Relaxed surfaces of YBiO3 (R3c)

Miller indices refer to the conventional cell with roughly a = 6.0 Å, c = 15.3 Å. A slab's termination, or an adsorbate's site, needn't be the most stable one. Unless it was free, the lattice is the bulk crystal's, which may come from another functional.

A (11-20) slab with H2O added as an adsorbate (6 Bi, 2 H, 19 O and 6 Y atoms), relaxed in r2SCAN with the first 9 atoms held:
33
Lattice="6.1075 0 0 0.1054 8.5993 0 0 0 24.1693" pbc="T T F"
O 2.299 4.425 6.798
O 3.889 0.339 6.986
O 0.615 6.643 7.195
O 0.439 2.161 7.656
Y 0.288 4.34 7.651
Bi 2.661 6.254 7.698
Y 5.874 0.028 7.774
Bi 2.753 1.783 7.959
O 1.839 0.119 9.05
O 4.82 4.996 9.203
O 1.622 5.118 9.358
O 5.154 8.085 9.722
O 3.682 2.089 10.164
Bi 5.794 6.243 10.607
Y 3.172 4.248 10.73
Y 3.2 8.587 10.878
Bi 5.78 1.914 11.056
O 3.686 6.383 11.444
O 5.104 3.783 11.909
O 1.626 0.877 12.323
O 4.774 0.675 12.417
O 1.944 4.316 12.6
Bi 2.787 6.062 13.64
Bi 2.551 2.102 13.892
Y 5.878 4.35 13.861
O 0.543 6.434 13.884
Y 0.053 0.042 14.128
O 0.546 2.403 14.41
O 3.882 4.592 14.641
O 2.086 0.247 15.055
H 3.101 8.582 15.372
O 4.703 8.484 15.594
H 4.796 8.444 16.547

A (11-20) slab with H2O added as an adsorbate (6 Bi, 2 H, 19 O and 6 Y atoms), relaxed in r2SCAN with the first 9 atoms held:
33
Lattice="6.1075 0 0 0.1054 8.5993 0 0 0 24.1693" pbc="T T F"
O 2.299 4.425 6.798
O 3.889 0.339 6.986
O 0.615 6.643 7.195
O 0.439 2.161 7.656
Y 0.288 4.34 7.651
Bi 2.661 6.254 7.698
Y 5.874 0.028 7.774
Bi 2.753 1.783 7.959
O 1.839 0.119 9.05
O 4.821 4.994 9.202
O 1.622 5.117 9.357
O 5.155 8.086 9.722
O 3.684 2.089 10.167
Bi 5.793 6.242 10.605
Y 3.17 4.249 10.733
Y 3.2 8.584 10.878
Bi 5.775 1.916 11.063
O 3.687 6.382 11.437
O 5.103 3.789 11.91
O 1.631 0.868 12.328
O 4.77 0.672 12.42
O 1.949 4.313 12.606
Bi 2.794 6.07 13.64
Bi 2.537 2.101 13.893
Y 5.878 4.356 13.862
O 0.557 6.434 13.887
Y 0.045 0.035 14.13
O 0.527 2.396 14.399
O 3.889 4.606 14.649
O 2.071 0.263 15.074
H 3.082 8.563 15.37
O 4.668 8.356 15.554
H 4.786 8.088 16.467

A (11-20) slab (6 Bi, 18 O and 6 Y atoms), relaxed in r2SCAN with the first 9 atoms held:
30
Lattice="6.1075 0 0 0.1054 8.5993 0 0 0 24.1693" pbc="T T F"
O 2.299 4.425 6.798
O 3.889 0.339 6.986
O 0.615 6.643 7.195
O 0.439 2.161 7.656
Y 0.288 4.34 7.651
Bi 2.661 6.254 7.698
Y 5.874 0.028 7.774
Bi 2.753 1.783 7.959
O 1.839 0.119 9.05
O 4.826 4.989 9.216
O 1.63 5.121 9.357
O 5.151 8.091 9.721
O 3.655 2.1 10.184
Bi 5.795 6.242 10.611
Y 3.149 4.272 10.775
Y 3.201 8.575 10.869
Bi 5.747 1.944 11.028
O 3.706 6.398 11.457
O 5.1 3.791 11.923
O 1.575 0.833 12.284
O 4.776 0.693 12.424
O 1.896 4.413 12.6
Bi 2.807 6.084 13.685
Bi 2.605 1.959 13.947
Y 5.928 4.328 13.867
Y 0.233 0.04 13.991
O 0.492 6.463 13.983
O 0.561 2.344 14.455
O 3.948 4.647 14.662
O 2.247 0.122 14.836

A (11-20) slab with NH3 added as an adsorbate (6 Bi, 3 H, 1 N, 18 O and 6 Y atoms), relaxed in r2SCAN with the first 9 atoms held:
34
Lattice="6.1075 0 0 0.1054 8.5993 0 0 0 24.1693" pbc="T T F"
O 2.299 4.425 6.798
O 3.889 0.339 6.986
O 0.615 6.643 7.195
O 0.439 2.161 7.656
Y 0.288 4.34 7.651
Bi 2.661 6.254 7.698
Y 5.874 0.028 7.774
Bi 2.753 1.783 7.959
O 1.839 0.119 9.05
O 4.837 4.943 9.236
O 1.646 5.091 9.363
O 5.155 8.144 9.721
O 3.656 2.146 10.177
Bi 5.75 6.272 10.624
Y 3.137 4.335 10.839
Y 3.202 8.544 10.846
Bi 5.689 2.032 10.945
O 3.683 6.429 11.411
O 5.097 3.795 12.003
O 1.665 0.796 12.335
O 4.762 0.761 12.373
O 2.029 3.818 12.712
O 0.589 6.459 13.453
Y 0.219 0.078 13.826
Bi 2.652 2.076 13.824
Y 6.139 4.24 13.895
Bi 2.634 6.349 14.222
O 0.637 2.178 14.53
O 2.22 8.275 14.931
O 4.295 4.277 15.125
N 1.475 5.182 15.738
H 4.395 4.045 16.053
H 2.092 4.633 16.328
H 0.997 5.846 16.342

A (11-20) slab with NH3 added as an adsorbate (6 Bi, 3 H, 1 N, 18 O and 6 Y atoms), relaxed in r2SCAN with the first 9 atoms held:
34
Lattice="6.1075 0 0 0.1054 8.5993 0 0 0 24.1693" pbc="T T F"
O 2.299 4.425 6.798
O 3.889 0.339 6.986
O 0.615 6.643 7.195
O 0.439 2.161 7.656
Y 0.288 4.34 7.651
Bi 2.661 6.254 7.698
Y 5.874 0.028 7.774
Bi 2.753 1.783 7.959
O 1.839 0.119 9.05
O 4.822 4.993 9.204
O 1.625 5.117 9.354
O 5.156 8.105 9.727
O 3.663 2.091 10.188
Bi 5.789 6.247 10.599
Y 3.151 4.263 10.76
Y 3.192 8.58 10.874
Bi 5.743 1.917 11.07
O 3.702 6.394 11.419
O 5.082 3.789 11.924
O 1.598 0.827 12.329
O 4.76 0.669 12.452
O 1.906 4.412 12.6
Bi 2.776 6.115 13.636
Y 5.898 4.351 13.855
Bi 2.545 1.964 13.953
O 0.524 6.447 14.002
Y 0.136 0.028 14.113
O 0.517 2.379 14.439
O 3.947 4.764 14.702
O 2.15 0.189 14.985
H 3.79 8.416 15.757
N 4.791 8.242 16.006
H 4.868 7.253 16.228
H 4.879 0.149 16.863

A (11-20) slab (6 Bi, 18 O and 6 Y atoms), relaxed in r2SCAN with the first 9 atoms held:
30
Lattice="6.1075 0 0 0.1054 8.5993 0 0 0 24.1693" pbc="T T F"
O 2.299 4.425 6.798
O 3.889 0.339 6.986
O 0.615 6.643 7.195
O 0.439 2.161 7.656
Y 0.288 4.34 7.651
Bi 2.661 6.254 7.698
Y 5.874 0.028 7.774
Bi 2.753 1.783 7.959
O 1.839 0.119 9.05
O 4.824 5.031 9.229
O 1.596 5.155 9.411
O 5.164 8.024 9.718
O 3.629 2.132 10.102
Bi 5.892 6.216 10.608
Y 3.228 4.251 10.762
Y 3.133 0.019 10.908
Bi 5.888 1.913 10.871
O 3.529 6.425 11.649
O 5.234 3.791 11.868
O 1.428 0.845 11.972
O 4.85 0.8 12.331
O 2.092 3.92 12.613
O 0.698 6.32 13.735
Y 0.496 0.153 13.762
Bi 3.016 2.358 13.832
Y 6.126 4.125 13.83
Bi 2.881 6.235 13.786
O 2.692 8.27 14.189
O 0.899 2.21 14.545
O 4.192 3.892 14.733

A (11-20) slab with F added as an adsorbate (6 Bi, 1 F, 18 O and 6 Y atoms, net moment 1 μB), relaxed in r2SCAN with the first 19 atoms held:
31
Lattice="6.1075 0 0 0.1054 8.5993 0 0 0 24.1693" pbc="T T F"
O 2.304 4.411 6.85
O 3.902 0.333 7.016
O 0.621 6.64 7.205
O 0.411 2.164 7.712
Y 0.287 4.34 7.68
Bi 2.66 6.26 7.723
Y 5.878 0.019 7.802
Bi 2.754 1.778 7.975
O 1.854 0.104 9.06
O 4.822 5.011 9.235
O 1.623 5.141 9.391
O 5.172 8.097 9.761
O 3.649 2.102 10.175
Bi 5.809 6.231 10.646
Y 3.158 4.273 10.785
Y 3.211 8.572 10.884
Bi 5.757 1.932 11.023
O 3.702 6.401 11.494
O 5.12 3.797 11.909
O 1.602 0.748 12.301
O 4.762 0.698 12.429
O 1.845 3.671 12.439
Bi 2.581 2.084 13.732
O 0.946 6.286 13.669
Y 6.087 4.273 13.78
Bi 3.08 6.606 13.929
Y 0.174 0.002 14.033
O 0.584 2.24 14.502
O 4.004 4.832 14.508
O 2.356 8.436 14.802
F 4.914 7.579 15.147

A (11-20) slab with F added as an adsorbate (6 Bi, 1 F, 18 O and 6 Y atoms, net moment 1 μB), relaxed in r2SCAN with the first 19 atoms held:
31
Lattice="6.1075 0 0 0.1054 8.5993 0 0 0 24.1693" pbc="T T F"
O 2.304 4.411 6.85
O 3.902 0.333 7.016
O 0.621 6.64 7.205
O 0.411 2.164 7.712
Y 0.287 4.34 7.68
Bi 2.66 6.26 7.723
Y 5.878 0.019 7.802
Bi 2.754 1.778 7.975
O 1.854 0.104 9.06
O 4.822 5.011 9.235
O 1.623 5.141 9.391
O 5.172 8.097 9.761
O 3.649 2.102 10.175
Bi 5.809 6.231 10.646
Y 3.158 4.273 10.785
Y 3.211 8.572 10.884
Bi 5.757 1.932 11.023
O 3.702 6.401 11.494
O 5.12 3.797 11.909
O 1.596 0.853 12.292
O 4.757 0.697 12.429
O 2.026 3.813 12.632
O 0.69 6.461 13.175
Bi 2.557 2.07 13.818
Y 6.141 4.328 13.847
Bi 2.824 6.276 13.861
Y 0.318 8.559 13.862
O 0.546 2.138 14.466
O 2.422 8.214 14.627
O 4.504 5.433 14.737
F 1.665 4.948 15.248

A (11-20) slab (6 Bi, 18 O and 6 Y atoms), relaxed in r2SCAN with the first 19 atoms held:
30
Lattice="6.1075 0 0 0.1054 8.5993 0 0 0 24.1693" pbc="T T F"
O 2.304 4.411 6.85
O 3.902 0.333 7.016
O 0.621 6.64 7.205
O 0.411 2.164 7.712
Y 0.287 4.34 7.68
Bi 2.66 6.26 7.723
Y 5.878 0.019 7.802
Bi 2.754 1.778 7.975
O 1.854 0.104 9.06
O 4.822 5.011 9.235
O 1.623 5.141 9.391
O 5.172 8.097 9.761
O 3.649 2.102 10.175
Bi 5.809 6.231 10.646
Y 3.158 4.273 10.785
Y 3.211 8.572 10.884
Bi 5.757 1.932 11.023
O 3.702 6.401 11.494
O 5.12 3.797 11.909
O 1.57 0.841 12.276
O 4.769 0.711 12.435
O 1.91 4.399 12.609
Bi 2.811 6.074 13.694
Bi 2.611 1.96 13.943
Y 5.936 4.317 13.867
Y 0.238 0.04 13.988
O 0.469 6.464 13.956
O 0.57 2.338 14.463
O 3.959 4.629 14.653
O 2.257 0.111 14.816

A (11-20) slab with F added as an adsorbate (6 Bi, 1 F, 18 O and 6 Y atoms, net moment 1 μB), relaxed in HSE06+D4 with the first 19 atoms held:
31
Lattice="6.1075 0 0 0.1054 8.5993 0 0 0 24.1693" pbc="T T F"
O 2.304 4.411 6.85
O 3.902 0.333 7.016
O 0.621 6.64 7.205
O 0.411 2.164 7.712
Y 0.287 4.34 7.68
Bi 2.66 6.26 7.723
Y 5.878 0.019 7.802
Bi 2.754 1.778 7.975
O 1.854 0.104 9.06
O 4.822 5.011 9.235
O 1.623 5.141 9.391
O 5.172 8.097 9.761
O 3.649 2.102 10.175
Bi 5.809 6.231 10.646
Y 3.158 4.273 10.785
Y 3.211 8.572 10.884
Bi 5.757 1.932 11.023
O 3.702 6.401 11.494
O 5.12 3.797 11.909
O 1.599 0.856 12.259
O 4.775 0.688 12.408
O 2.015 3.798 12.596
O 0.741 6.462 13.128
Bi 2.551 2.073 13.765
Y 0.055 4.333 13.809
Bi 2.84 6.285 13.822
Y 0.345 8.552 13.817
O 0.554 2.136 14.412
O 2.438 8.209 14.557
O 4.55 5.498 14.685
F 1.681 4.937 15.205

A (11-20) slab (6 Bi, 18 O and 6 Y atoms), relaxed in HSE06+D4 with the first 19 atoms held:
30
Lattice="6.1075 0 0 0.1054 8.5993 0 0 0 24.1693" pbc="T T F"
O 2.304 4.411 6.85
O 3.902 0.333 7.016
O 0.621 6.64 7.205
O 0.411 2.164 7.712
Y 0.287 4.34 7.68
Bi 2.66 6.26 7.723
Y 5.878 0.019 7.802
Bi 2.754 1.778 7.975
O 1.854 0.104 9.06
O 4.822 5.011 9.235
O 1.623 5.141 9.391
O 5.172 8.097 9.761
O 3.649 2.102 10.175
Bi 5.809 6.231 10.646
Y 3.158 4.273 10.785
Y 3.211 8.572 10.884
Bi 5.757 1.932 11.023
O 3.702 6.401 11.494
O 5.12 3.797 11.909
O 1.574 0.835 12.255
O 4.777 0.709 12.413
O 1.911 4.412 12.587
Bi 2.809 6.068 13.654
Y 5.933 4.331 13.838
Y 0.24 0.03 13.945
Bi 2.588 1.954 13.91
O 0.45 6.472 13.888
O 0.569 2.348 14.405
O 3.966 4.651 14.606
O 2.234 0.129 14.79

A (11-20) slab with F added as an adsorbate (6 Bi, 1 F, 18 O and 6 Y atoms, net moment 1 μB), relaxed in HSE06+D4 with the first 19 atoms held:
31
Lattice="6.1075 0 0 0.1054 8.5993 0 0 0 24.1693" pbc="T T F"
O 2.304 4.411 6.85
O 3.902 0.333 7.016
O 0.621 6.64 7.205
O 0.411 2.164 7.712
Y 0.287 4.34 7.68
Bi 2.66 6.26 7.723
Y 5.878 0.019 7.802
Bi 2.754 1.778 7.975
O 1.854 0.104 9.06
O 4.822 5.011 9.235
O 1.623 5.141 9.391
O 5.172 8.097 9.761
O 3.649 2.102 10.175
Bi 5.809 6.231 10.646
Y 3.158 4.273 10.785
Y 3.211 8.572 10.884
Bi 5.757 1.932 11.023
O 3.702 6.401 11.494
O 5.12 3.797 11.909
O 1.594 0.748 12.267
O 4.77 0.693 12.405
O 1.84 3.659 12.412
O 0.961 6.266 13.609
Bi 2.564 2.078 13.688
Y 6.09 4.268 13.754
Bi 3.076 6.583 13.889
Y 0.29 8.588 13.985
O 0.584 2.23 14.453
O 4.005 4.827 14.465
O 2.362 8.41 14.739
F 4.936 7.569 15.093
